Relaxed structures from a DFT study of N at the Σ5 (001) twist grain boundary in fcc Rh

They can include metastable forms and reference structures, such as a clean host or a free molecule. Learned potentials proposed many of the starting structures, and made any amorphous part.

A periodic cell (NRh150), relaxed in r2SCAN with the first 20 atoms held:
151
Lattice="6.0093 6.0093 0 -6.0093 6.0093 0 -1.7949 2.9904 29.013" pbc="T T T"
Rh 1.199 3.612 0.053
Rh 1.199 9.621 0.053
Rh -1.803 6.61 1.849
Rh 4.206 6.611 1.849
Rh 0.623 1.818 2.097
Rh -0.586 4.186 2.097
Rh -4.228 5.393 2.096
Rh 1.781 5.392 2.096
Rh 0.623 7.827 2.097
Rh -3.02 9.035 2.098
Rh 2.989 9.035 2.098
Rh -0.586 10.195 2.097
Rh -1.814 4.178 28.816
Rh -4.18 5.386 28.814
Rh -3.021 7.82 28.818
Rh 2.988 7.82 28.818
Rh -5.389 9.029 28.817
Rh 0.62 9.029 28.817
Rh -1.814 10.187 28.816
Rh -4.18 11.394 28.814
Rh -1.203 2.391 3.907
Rh 1.206 3.607 3.948
Rh -2.397 4.822 3.909
Rh 3.613 4.823 3.91
Rh -0.009 6.013 3.911
Rh -3.591 7.206 3.91
Rh 2.419 7.206 3.908
Rh -1.203 8.4 3.908
Rh 1.207 9.616 3.949
Rh -0.009 12.022 3.911
Rh 0.605 1.796 5.817
Rh -0.602 4.211 5.817
Rh -4.196 5.417 5.821
Rh 1.814 5.416 5.821
Rh -1.794 6.612 5.82
Rh 4.215 6.611 5.819
Rh 0.609 7.804 5.816
Rh -2.991 9.011 5.815
Rh 3.02 9.013 5.816
Rh -0.602 10.218 5.816
Rh -1.186 2.407 7.71
Rh 1.205 3.608 7.716
Rh -2.4 4.804 7.714
Rh 0.014 6.01 7.712
Rh -3.591 7.218 7.712
Rh 2.423 7.218 7.716
Rh -1.186 8.413 7.71
Rh 1.21 9.615 7.714
Rh -2.402 10.813 7.712
Rh 0.008 12.019 7.713
Rh -0.586 4.216 9.615
Rh -4.206 5.413 9.6
Rh 1.818 5.415 9.611
Rh -1.793 6.603 9.604
Rh 4.222 6.606 9.609
Rh -5.388 7.815 9.614
Rh 0.626 7.811 9.611
Rh -2.994 9.017 9.61
Rh 3.013 9.021 9.619
Rh -0.587 10.212 9.598
Rh -1.193 2.401 11.476
Rh 1.245 3.628 11.5
Rh -2.405 4.816 11.511
Rh 0.025 6.019 11.507
Rh -3.589 7.193 11.507
Rh 2.414 7.205 11.521
Rh -1.175 8.414 11.479
Rh 1.226 9.633 11.528
Rh -2.381 10.831 11.512
Rh 0.032 12.012 11.513
Rh -0.613 4.252 13.316
Rh 4.236 6.62 13.341
Rh -5.345 7.783 13.343
Rh -2.925 9.007 13.312
Rh 3.021 8.99 13.347
Rh -0.596 10.21 13.349
Rh -1.77 6.625 13.353
Rh 0.592 7.842 13.354
Rh -4.187 5.4 13.612
Rh 1.859 5.461 13.57
N 0.404 3.223 14.689
Rh -1.244 8.408 15.403
Rh -1.203 2.374 15.467
Rh -3.739 9.579 15.597
Rh -0.024 4.913 15.708
Rh -2.423 5.984 15.677
Rh -4.785 7.101 15.713
Rh 1.213 7.205 15.663
Rh 2.379 9.622 15.657
Rh -0.008 10.809 15.668
Rh -2.432 11.983 15.653
Rh -1.831 4.194 17.529
Rh -4.226 5.383 17.538
Rh 1.796 5.41 17.54
Rh -0.621 6.633 17.511
Rh -3.002 7.809 17.503
Rh 3.004 7.803 17.492
Rh 0.571 8.999 17.487
Rh -1.836 10.18 17.463
Rh -0.632 12.593 17.512
Rh -5.435 8.986 17.564
Rh -1.223 2.385 19.415
Rh -0.021 4.798 19.409
Rh -2.409 6.009 19.408
Rh -4.822 7.203 19.413
Rh 1.179 7.209 19.41
Rh -1.218 8.423 19.415
Rh -3.612 9.602 19.405
Rh 2.389 9.588 19.406
Rh -0.019 10.802 19.413
Rh -2.413 12.005 19.405
Rh -1.821 4.197 21.3
Rh -4.22 5.401 21.3
Rh 1.792 5.4 21.308
Rh -0.606 6.603 21.305
Rh -3.014 7.8 21.305
Rh 2.994 7.792 21.306
Rh -5.42 9.01 21.303
Rh 0.591 9.008 21.305
Rh -1.817 10.21 21.307
Rh -0.607 12.61 21.311
Rh -0.005 4.799 23.2
Rh -2.412 5.994 23.197
Rh -4.814 7.21 23.202
Rh 1.193 7.208 23.204
Rh -7.224 8.404 23.198
Rh -1.216 8.404 23.199
Rh -3.614 9.608 23.2
Rh 2.398 9.603 23.2
Rh 0.002 10.809 23.205
Rh -2.409 12.003 23.203
Rh -1.798 4.2 25.095
Rh -4.212 5.408 25.096
Rh -0.606 6.602 25.093
Rh -3.007 7.797 25.093
Rh 3.003 7.797 25.096
Rh -5.421 9.004 25.095
Rh 0.589 9.003 25.095
Rh -1.797 10.209 25.096
Rh -4.213 11.418 25.096
Rh -0.605 12.612 25.093
Rh -0.004 4.814 27.005
Rh -2.391 6.006 27.002
Rh -4.82 7.2 27.004
Rh 1.188 7.199 27.005
Rh -7.206 8.391 27.005
Rh -1.198 8.391 27.005
Rh -3.605 9.607 26.966
Rh 2.405 9.607 26.967
Rh -0.003 10.823 27.004
Rh -2.391 12.015 27.002

A periodic cell (NRh149), relaxed in r2SCAN with the first 20 atoms held:
150
Lattice="6.0093 6.0093 0 -6.0093 6.0093 0 -1.7949 2.9904 29.013" pbc="T T T"
Rh 1.199 3.612 0.053
Rh 1.199 9.621 0.053
Rh -1.803 6.61 1.849
Rh 4.206 6.611 1.849
Rh 0.623 1.818 2.097
Rh -0.586 4.186 2.097
Rh -4.228 5.393 2.096
Rh 1.781 5.392 2.096
Rh 0.623 7.827 2.097
Rh -3.02 9.035 2.098
Rh 2.989 9.035 2.098
Rh -0.586 10.195 2.097
Rh -1.814 4.178 28.816
Rh -4.18 5.386 28.814
Rh -3.021 7.82 28.818
Rh 2.988 7.82 28.818
Rh -5.389 9.029 28.817
Rh 0.62 9.029 28.817
Rh -1.814 10.187 28.816
Rh -4.18 11.394 28.814
Rh -1.222 2.402 3.917
Rh -2.415 4.83 3.918
Rh 3.592 4.833 3.918
Rh -0.029 6.024 3.915
Rh -3.61 7.216 3.918
Rh 2.397 7.218 3.92
Rh -1.221 8.413 3.917
Rh -0.03 12.033 3.915
Rh 1.186 3.615 3.958
Rh 1.188 9.627 3.956
Rh 0.565 1.815 5.833
Rh -0.638 4.229 5.83
Rh -4.234 5.438 5.833
Rh 1.771 5.438 5.836
Rh -1.833 6.631 5.831
Rh 4.172 6.63 5.835
Rh 0.567 7.828 5.832
Rh -3.03 9.033 5.831
Rh 2.981 9.034 5.835
Rh -0.64 10.24 5.83
Rh -1.243 2.428 7.738
Rh 1.15 3.636 7.737
Rh -2.449 4.838 7.733
Rh 3.551 4.832 7.733
Rh -0.048 6.041 7.734
Rh 2.355 7.249 7.739
Rh -3.648 7.25 7.732
Rh -1.243 8.445 7.731
Rh 1.15 9.654 7.74
Rh -0.047 12.048 7.732
Rh -0.655 4.265 9.635
Rh 1.738 5.442 9.644
Rh -4.275 5.455 9.639
Rh 4.145 6.639 9.629
Rh -1.875 6.655 9.633
Rh -5.455 7.849 9.641
Rh 0.537 7.853 9.64
Rh -3.072 9.056 9.646
Rh 2.937 9.071 9.619
Rh -0.665 10.258 9.645
Rh -1.277 2.456 11.487
Rh -2.488 4.867 11.536
Rh -0.08 6.067 11.538
Rh 2.337 7.258 11.507
Rh 1.122 9.676 11.549
Rh -0.066 12.054 11.544
Rh 1.133 3.641 11.561
Rh -3.673 7.266 11.572
Rh -1.317 8.483 11.561
Rh -2.488 10.851 11.558
Rh 2.937 9.028 13.335
Rh -0.757 4.223 13.392
Rh 1.679 5.553 13.447
Rh -1.865 6.683 13.362
Rh 4.179 6.718 13.363
Rh -5.527 7.858 13.365
Rh 0.509 7.901 13.368
Rh -0.725 10.269 13.402
Rh -4.256 5.433 13.575
Rh -3.165 8.991 13.777
N -3.896 10.378 14.897
Rh -1.118 2.333 15.452
Rh -1.125 8.377 15.473
Rh -2.5 11.583 15.531
Rh 0.287 4.656 15.647
Rh -2.278 5.899 15.639
Rh -4.639 7.181 15.6
Rh 1.289 7.154 15.646
Rh 2.476 9.569 15.675
Rh 0.12 10.78 15.667
Rh -1.679 4.124 17.444
Rh 3.119 7.725 17.434
Rh -2.902 7.773 17.442
Rh -0.528 12.566 17.426
Rh -4.108 5.365 17.487
Rh -0.508 6.551 17.471
Rh -5.308 8.923 17.494
Rh 0.671 8.944 17.472
Rh -1.723 10.12 17.493
Rh 1.902 5.345 17.573
Rh -1.124 2.333 19.366
Rh 0.06 4.742 19.383
Rh -2.313 5.952 19.369
Rh -4.726 7.149 19.379
Rh 1.279 7.16 19.379
Rh -1.118 8.344 19.384
Rh -3.522 9.536 19.379
Rh 2.486 9.55 19.369
Rh 0.079 10.766 19.369
Rh -2.305 11.97 19.382
Rh -1.748 4.167 21.274
Rh -4.151 5.345 21.269
Rh -0.532 6.557 21.288
Rh -2.947 7.749 21.273
Rh 3.084 7.766 21.27
Rh -5.349 8.968 21.276
Rh 0.673 8.958 21.27
Rh -1.736 10.161 21.273
Rh -4.135 11.369 21.276
Rh -0.528 12.57 21.288
Rh 0.056 4.768 23.179
Rh -2.355 5.962 23.182
Rh -4.758 7.175 23.181
Rh 1.253 7.176 23.181
Rh -7.166 8.375 23.18
Rh -1.156 8.37 23.173
Rh -3.554 9.572 23.173
Rh 2.452 9.572 23.178
Rh 0.055 10.775 23.185
Rh -2.351 11.974 23.179
Rh -1.759 4.177 25.083
Rh -4.173 5.386 25.081
Rh -0.566 6.58 25.082
Rh -2.968 7.774 25.077
Rh 3.043 7.775 25.081
Rh -5.38 8.983 25.079
Rh 0.629 8.981 25.081
Rh -1.759 10.185 25.079
Rh -4.171 11.396 25.077
Rh -0.567 12.59 25.082
Rh 0.017 4.801 26.996
Rh -2.37 5.996 26.995
Rh -4.799 7.19 26.995
Rh 1.209 7.189 26.994
Rh -7.188 8.38 26.997
Rh -1.179 8.381 26.997
Rh -3.585 9.597 26.957
Rh 2.423 9.597 26.959
Rh 0.015 10.811 26.995
Rh -2.371 12.004 26.997

A periodic cell (NRh150), relaxed in r2SCAN with the first 20 atoms held:
151
Lattice="6.0093 6.0093 0 -6.0093 6.0093 0 -1.7949 2.9904 29.013" pbc="T T T"
Rh 1.199 3.612 0.053
Rh 1.199 9.621 0.053
Rh -1.803 6.61 1.849
Rh 4.206 6.611 1.849
Rh 0.623 1.818 2.097
Rh -0.586 4.186 2.097
Rh -4.228 5.393 2.096
Rh 1.781 5.392 2.096
Rh 0.623 7.827 2.097
Rh -3.02 9.035 2.098
Rh 2.989 9.035 2.098
Rh -0.586 10.195 2.097
Rh -1.814 4.178 28.816
Rh -4.18 5.386 28.814
Rh -3.021 7.82 28.818
Rh 2.988 7.82 28.818
Rh -5.389 9.029 28.817
Rh 0.62 9.029 28.817
Rh -1.814 10.187 28.816
Rh -4.18 11.394 28.814
Rh -1.203 2.395 3.907
Rh 1.206 3.61 3.947
Rh -2.397 4.827 3.911
Rh 3.611 4.827 3.911
Rh -0.011 6.018 3.909
Rh -3.592 7.211 3.908
Rh 2.417 7.211 3.911
Rh -1.203 8.406 3.908
Rh 1.206 9.62 3.947
Rh -0.01 12.026 3.91
Rh 0.604 1.805 5.82
Rh -0.602 4.221 5.815
Rh -4.2 5.424 5.82
Rh 1.81 5.427 5.82
Rh -1.8 6.621 5.815
Rh 4.213 6.619 5.818
Rh 0.605 7.815 5.819
Rh -2.995 9.022 5.816
Rh 3.02 9.021 5.815
Rh -0.605 10.226 5.817
Rh -1.188 2.42 7.712
Rh 1.202 3.62 7.716
Rh -2.403 4.819 7.713
Rh 0.005 6.024 7.713
Rh -3.591 7.231 7.715
Rh 2.416 7.232 7.711
Rh -1.188 8.426 7.709
Rh 1.204 9.631 7.718
Rh -2.404 10.824 7.713
Rh 0.01 12.033 7.711
Rh -0.591 4.245 9.611
Rh -4.192 5.422 9.612
Rh 1.804 5.434 9.607
Rh -1.803 6.623 9.613
Rh 4.218 6.628 9.599
Rh -5.389 7.827 9.614
Rh 0.612 7.83 9.611
Rh -3.004 9.029 9.613
Rh 3.017 9.038 9.604
Rh -0.583 10.24 9.61
Rh -2.396 10.843 11.424
Rh -1.196 2.426 11.475
Rh 1.201 3.628 11.506
Rh -2.408 4.838 11.536
Rh 0.02 6.026 11.529
Rh -3.588 7.23 11.538
Rh 2.396 7.246 11.493
Rh -1.183 8.42 11.48
Rh 1.212 9.656 11.526
Rh 0.05 12.049 11.5
Rh 4.243 6.717 13.346
Rh 3.022 9.021 13.344
Rh -0.622 4.198 13.351
Rh -1.773 6.644 13.367
Rh -5.398 7.86 13.362
Rh 0.601 7.864 13.366
Rh -2.975 9.017 13.378
Rh -0.59 10.229 13.367
Rh -4.208 5.422 13.615
Rh 1.733 5.444 13.59
N -2.398 10.954 14.008
Rh -1.203 2.396 15.431
Rh -1.198 8.351 15.443
Rh -0.002 4.8 15.679
Rh -2.431 5.955 15.659
Rh -4.81 7.148 15.669
Rh 1.195 7.178 15.684
Rh -3.677 9.534 15.724
Rh 2.376 9.588 15.659
Rh 0.035 10.782 15.713
Rh -2.419 11.911 15.701
Rh -1.81 4.158 17.486
Rh -4.206 5.369 17.536
Rh 1.79 5.376 17.545
Rh -0.616 6.587 17.5
Rh -3.005 7.767 17.508
Rh 3.01 7.795 17.494
Rh -5.443 8.966 17.507
Rh 0.596 8.969 17.511
Rh -1.798 10.143 17.52
Rh -0.618 12.6 17.505
Rh -1.215 2.373 19.409
Rh -0.018 4.775 19.407
Rh -2.403 5.98 19.409
Rh -4.818 7.183 19.411
Rh 1.2 7.187 19.41
Rh -1.205 8.374 19.416
Rh -3.612 9.575 19.408
Rh 2.399 9.592 19.427
Rh -0.016 10.784 19.409
Rh -2.404 11.993 19.406
Rh -1.81 4.179 21.308
Rh -4.212 5.383 21.306
Rh 1.798 5.38 21.306
Rh -0.597 6.582 21.309
Rh -3.008 7.78 21.304
Rh 2.997 7.78 21.305
Rh -5.415 8.993 21.302
Rh 0.592 8.992 21.306
Rh -1.814 10.191 21.304
Rh -0.602 12.596 21.309
Rh 0.004 4.784 23.203
Rh -2.404 5.983 23.204
Rh -4.81 7.194 23.2
Rh 1.198 7.195 23.203
Rh -7.22 8.39 23.199
Rh -1.211 8.392 23.199
Rh -3.608 9.591 23.199
Rh 2.4 9.592 23.201
Rh 0.001 10.797 23.202
Rh -2.407 11.991 23.203
Rh -1.794 4.19 25.095
Rh -4.209 5.399 25.095
Rh -0.603 6.593 25.093
Rh -3.004 7.788 25.094
Rh 3.006 7.787 25.094
Rh -5.417 8.995 25.098
Rh 0.592 8.994 25.096
Rh -1.795 10.2 25.096
Rh -4.209 11.408 25.097
Rh -0.603 12.603 25.093
Rh -0.002 4.809 27.005
Rh -2.389 6.002 27.004
Rh -4.82 7.195 27.004
Rh 1.189 7.195 27.005
Rh -7.206 8.386 27.006
Rh -1.196 8.387 27.005
Rh -3.603 9.602 26.966
Rh 2.406 9.602 26.965
Rh -0.001 10.818 27.004
Rh -2.389 12.011 27.003

A periodic cell (NRh150), relaxed in r2SCAN with the first 20 atoms held:
151
Lattice="6.0093 6.0093 0 -6.0093 6.0093 0 -1.7949 2.9904 29.013" pbc="T T T"
Rh 1.199 3.612 0.053
Rh 1.199 9.621 0.053
Rh -1.803 6.61 1.849
Rh 4.206 6.611 1.849
Rh 0.623 1.818 2.097
Rh -0.586 4.186 2.097
Rh -4.228 5.393 2.096
Rh 1.781 5.392 2.096
Rh 0.623 7.827 2.097
Rh -3.02 9.035 2.098
Rh 2.989 9.035 2.098
Rh -0.586 10.195 2.097
Rh -1.814 4.178 28.816
Rh -4.18 5.386 28.814
Rh -3.021 7.82 28.818
Rh 2.988 7.82 28.818
Rh -5.389 9.029 28.817
Rh 0.62 9.029 28.817
Rh -1.814 10.187 28.816
Rh -4.18 11.394 28.814
Rh -1.208 2.395 3.907
Rh 1.201 3.61 3.948
Rh -2.402 4.826 3.908
Rh 3.607 4.825 3.91
Rh -0.015 6.016 3.911
Rh -3.597 7.21 3.911
Rh 2.413 7.209 3.91
Rh -1.208 8.403 3.908
Rh 1.201 9.619 3.948
Rh -0.015 12.026 3.91
Rh 0.594 1.803 5.817
Rh -0.612 4.218 5.817
Rh -4.208 5.424 5.82
Rh 1.801 5.423 5.821
Rh -1.805 6.618 5.82
Rh 4.202 6.618 5.816
Rh 0.597 7.811 5.816
Rh -3.002 9.017 5.816
Rh 3.009 9.021 5.815
Rh -0.613 10.226 5.816
Rh -1.202 2.417 7.71
Rh 1.189 3.616 7.716
Rh -2.417 4.813 7.715
Rh -0.005 6.02 7.714
Rh -3.607 7.226 7.713
Rh 2.407 7.23 7.713
Rh -1.202 8.424 7.711
Rh 1.194 9.628 7.712
Rh -2.419 10.824 7.711
Rh -0.008 12.029 7.712
Rh -0.609 4.23 9.612
Rh -4.221 5.424 9.613
Rh 1.798 5.433 9.606
Rh -1.815 6.622 9.606
Rh 4.204 6.618 9.606
Rh -5.41 7.823 9.614
Rh 0.602 7.826 9.611
Rh -3.02 9.032 9.61
Rh 2.987 9.032 9.614
Rh -0.607 10.223 9.593
Rh -1.216 2.419 11.474
Rh 1.208 3.662 11.499
Rh -2.438 4.839 11.513
Rh -0.001 6.041 11.51
Rh -3.625 7.215 11.512
Rh 2.388 7.217 11.518
Rh -1.203 8.436 11.482
Rh 1.196 9.646 11.533
Rh -2.406 10.846 11.508
Rh 0.005 12.022 11.524
Rh -0.669 4.272 13.293
Rh 4.199 6.626 13.333
Rh -1.808 6.657 13.347
Rh -5.426 7.905 13.321
Rh -2.968 9.033 13.308
Rh 3.006 9.005 13.342
Rh 0.573 7.85 13.362
Rh -0.626 10.226 13.36
Rh -4.206 5.398 13.586
Rh 1.81 5.454 13.575
N -5.393 8.862 15.015
Rh -1.264 2.353 15.427
Rh -1.198 8.384 15.402
Rh 0.036 4.792 15.639
Rh -2.385 5.949 15.659
Rh -4.761 7.087 15.669
Rh 1.24 7.164 15.652
Rh -3.59 9.591 15.653
Rh 2.388 9.612 15.668
Rh 0.023 10.797 15.675
Rh -2.397 11.953 15.655
Rh -1.797 4.17 17.514
Rh -4.192 5.372 17.544
Rh 1.83 5.388 17.539
Rh -0.576 6.579 17.48
Rh -2.946 7.77 17.519
Rh 3.032 7.785 17.49
Rh 0.602 8.971 17.484
Rh -1.786 10.16 17.494
Rh -0.602 12.571 17.524
Rh -5.396 8.976 17.594
Rh -1.191 2.367 19.414
Rh 0.007 4.78 19.408
Rh -2.377 5.982 19.407
Rh -4.788 7.18 19.418
Rh 1.21 7.186 19.404
Rh -1.177 8.387 19.41
Rh -3.579 9.578 19.409
Rh 2.422 9.562 19.41
Rh 0.019 10.781 19.417
Rh -2.384 11.989 19.409
Rh -1.795 4.18 21.305
Rh -4.192 5.38 21.305
Rh 1.818 5.383 21.307
Rh -0.579 6.583 21.307
Rh -2.987 7.779 21.307
Rh 3.018 7.778 21.304
Rh -5.395 8.994 21.304
Rh 0.615 8.99 21.304
Rh -1.792 10.189 21.303
Rh -0.582 12.592 21.311
Rh 0.015 4.785 23.202
Rh -2.391 5.981 23.2
Rh -4.794 7.196 23.202
Rh 1.211 7.194 23.205
Rh -7.205 8.389 23.199
Rh -1.197 8.392 23.2
Rh -3.594 9.594 23.2
Rh 2.417 9.589 23.202
Rh 0.021 10.795 23.204
Rh -2.39 11.99 23.201
Rh -1.784 4.19 25.097
Rh -4.198 5.399 25.097
Rh -0.592 6.593 25.095
Rh -2.993 7.788 25.094
Rh 3.016 7.787 25.096
Rh -5.407 8.994 25.095
Rh 0.603 8.994 25.096
Rh -1.784 10.2 25.097
Rh -4.199 11.408 25.096
Rh -0.592 12.602 25.093
Rh 0.002 4.808 27.004
Rh -2.384 6.002 27.003
Rh -4.813 7.195 27.004
Rh 1.196 7.195 27.004
Rh -7.2 8.386 27.006
Rh -1.191 8.387 27.006
Rh -3.599 9.603 26.966
Rh 2.411 9.603 26.967
Rh 0.004 10.819 27.004
Rh -2.384 12.01 27.003

A periodic cell (NRh150), relaxed in r2SCAN with the first 20 atoms held:
151
Lattice="6.0093 6.0093 0 -6.0093 6.0093 0 -1.7949 2.9904 29.013" pbc="T T T"
Rh 1.199 3.612 0.053
Rh 1.199 9.621 0.053
Rh -1.803 6.61 1.849
Rh 4.206 6.611 1.849
Rh 0.623 1.818 2.097
Rh -0.586 4.186 2.097
Rh -4.228 5.393 2.096
Rh 1.781 5.392 2.096
Rh 0.623 7.827 2.097
Rh -3.02 9.035 2.098
Rh 2.989 9.035 2.098
Rh -0.586 10.195 2.097
Rh -1.814 4.178 28.816
Rh -4.18 5.386 28.814
Rh -3.021 7.82 28.818
Rh 2.988 7.82 28.818
Rh -5.389 9.029 28.817
Rh 0.62 9.029 28.817
Rh -1.814 10.187 28.816
Rh -4.18 11.394 28.814
Rh -1.201 2.394 3.908
Rh 1.208 3.609 3.948
Rh -2.396 4.824 3.91
Rh 3.614 4.825 3.91
Rh -0.007 6.015 3.911
Rh -3.589 7.209 3.91
Rh 2.42 7.209 3.91
Rh -1.201 8.403 3.906
Rh 1.208 9.617 3.946
Rh -0.007 12.024 3.911
Rh 0.61 1.801 5.816
Rh -0.601 4.215 5.816
Rh -4.193 5.421 5.821
Rh 1.815 5.421 5.821
Rh -1.792 6.616 5.817
Rh 4.216 6.614 5.817
Rh 0.612 7.81 5.818
Rh -2.986 9.018 5.815
Rh 3.024 9.016 5.819
Rh -0.597 10.222 5.815
Rh -1.181 2.412 7.711
Rh 1.211 3.617 7.714
Rh -2.399 4.813 7.712
Rh 0.014 6.018 7.713
Rh -3.585 7.227 7.712
Rh 2.424 7.224 7.714
Rh -1.179 8.421 7.71
Rh 1.211 9.624 7.718
Rh -2.394 10.816 7.712
Rh 0.016 12.024 7.709
Rh -0.581 4.225 9.61
Rh -4.188 5.427 9.613
Rh 1.83 5.417 9.605
Rh -1.788 6.615 9.609
Rh 4.225 6.613 9.606
Rh -5.396 7.821 9.593
Rh 0.629 7.822 9.612
Rh -2.992 9.02 9.612
Rh 3.02 9.029 9.611
Rh -0.58 10.236 9.613
Rh -1.175 2.406 11.482
Rh 1.236 3.613 11.51
Rh -2.392 4.832 11.512
Rh 0.06 6.009 11.497
Rh -3.598 7.208 11.525
Rh 2.438 7.214 11.509
Rh -1.182 8.428 11.474
Rh 1.237 9.656 11.515
Rh -2.389 10.837 11.517
Rh 0.036 12.03 11.531
Rh -0.576 4.174 13.307
Rh -1.704 6.631 13.325
Rh 0.672 7.887 13.293
Rh -2.983 9.025 13.331
Rh 3.058 9.02 13.347
Rh -0.604 10.222 13.342
Rh 4.246 6.642 13.361
Rh -5.393 7.843 13.361
Rh -4.211 5.412 13.587
Rh 1.854 5.405 13.573
N -0.739 6.595 15.015
Rh -1.217 2.393 15.402
Rh -1.241 8.475 15.423
Rh 1.195 7.173 15.635
Rh -0.017 4.785 15.654
Rh -2.513 5.957 15.674
Rh -4.816 7.183 15.673
Rh -3.663 9.604 15.654
Rh 2.354 9.593 15.658
Rh 0.008 10.83 15.67
Rh -2.441 11.975 15.651
Rh -1.834 4.143 17.519
Rh -4.231 5.389 17.545
Rh 1.793 5.377 17.538
Rh -3.043 7.809 17.524
Rh 2.982 7.783 17.48
Rh -5.452 8.991 17.496
Rh 0.577 9.002 17.514
Rh -1.821 10.183 17.488
Rh -0.633 12.615 17.482
Rh -0.628 6.594 17.593
Rh -1.215 2.376 19.41
Rh -0.027 4.778 19.41
Rh -2.423 5.987 19.416
Rh -4.833 7.187 19.418
Rh 1.185 7.198 19.409
Rh -1.227 8.4 19.414
Rh -3.624 9.591 19.409
Rh 2.387 9.584 19.405
Rh -0.042 10.794 19.41
Rh -2.417 12.007 19.402
Rh -1.825 4.185 21.306
Rh -4.225 5.39 21.304
Rh 1.788 5.391 21.308
Rh -0.609 6.593 21.309
Rh -3.021 7.789 21.307
Rh 2.989 7.787 21.302
Rh -5.427 9 21.302
Rh 0.584 9.003 21.305
Rh -1.824 10.199 21.304
Rh -0.614 12.601 21.308
Rh -0.004 4.793 23.202
Rh -2.413 5.986 23.202
Rh -4.819 7.199 23.204
Rh 1.19 7.204 23.203
Rh -7.227 8.398 23.2
Rh -1.221 8.396 23.199
Rh -3.618 9.598 23.197
Rh 2.392 9.599 23.197
Rh -0.008 10.8 23.205
Rh -2.415 11.999 23.205
Rh -1.8 4.195 25.095
Rh -4.215 5.403 25.096
Rh -0.609 6.598 25.093
Rh -3.009 7.791 25.093
Rh 3 7.792 25.096
Rh -5.423 8.998 25.096
Rh 0.587 8.998 25.096
Rh -1.801 10.204 25.097
Rh -4.216 11.413 25.096
Rh -0.609 12.607 25.093
Rh -0.004 4.812 27.004
Rh -2.392 6.003 27.003
Rh -4.822 7.197 27.005
Rh 1.186 7.197 27.004
Rh -7.208 8.389 27.006
Rh -1.2 8.389 27.006
Rh -3.607 9.604 26.965
Rh 2.403 9.604 26.966
Rh -0.004 10.82 27.005
Rh -2.392 12.012 27.003
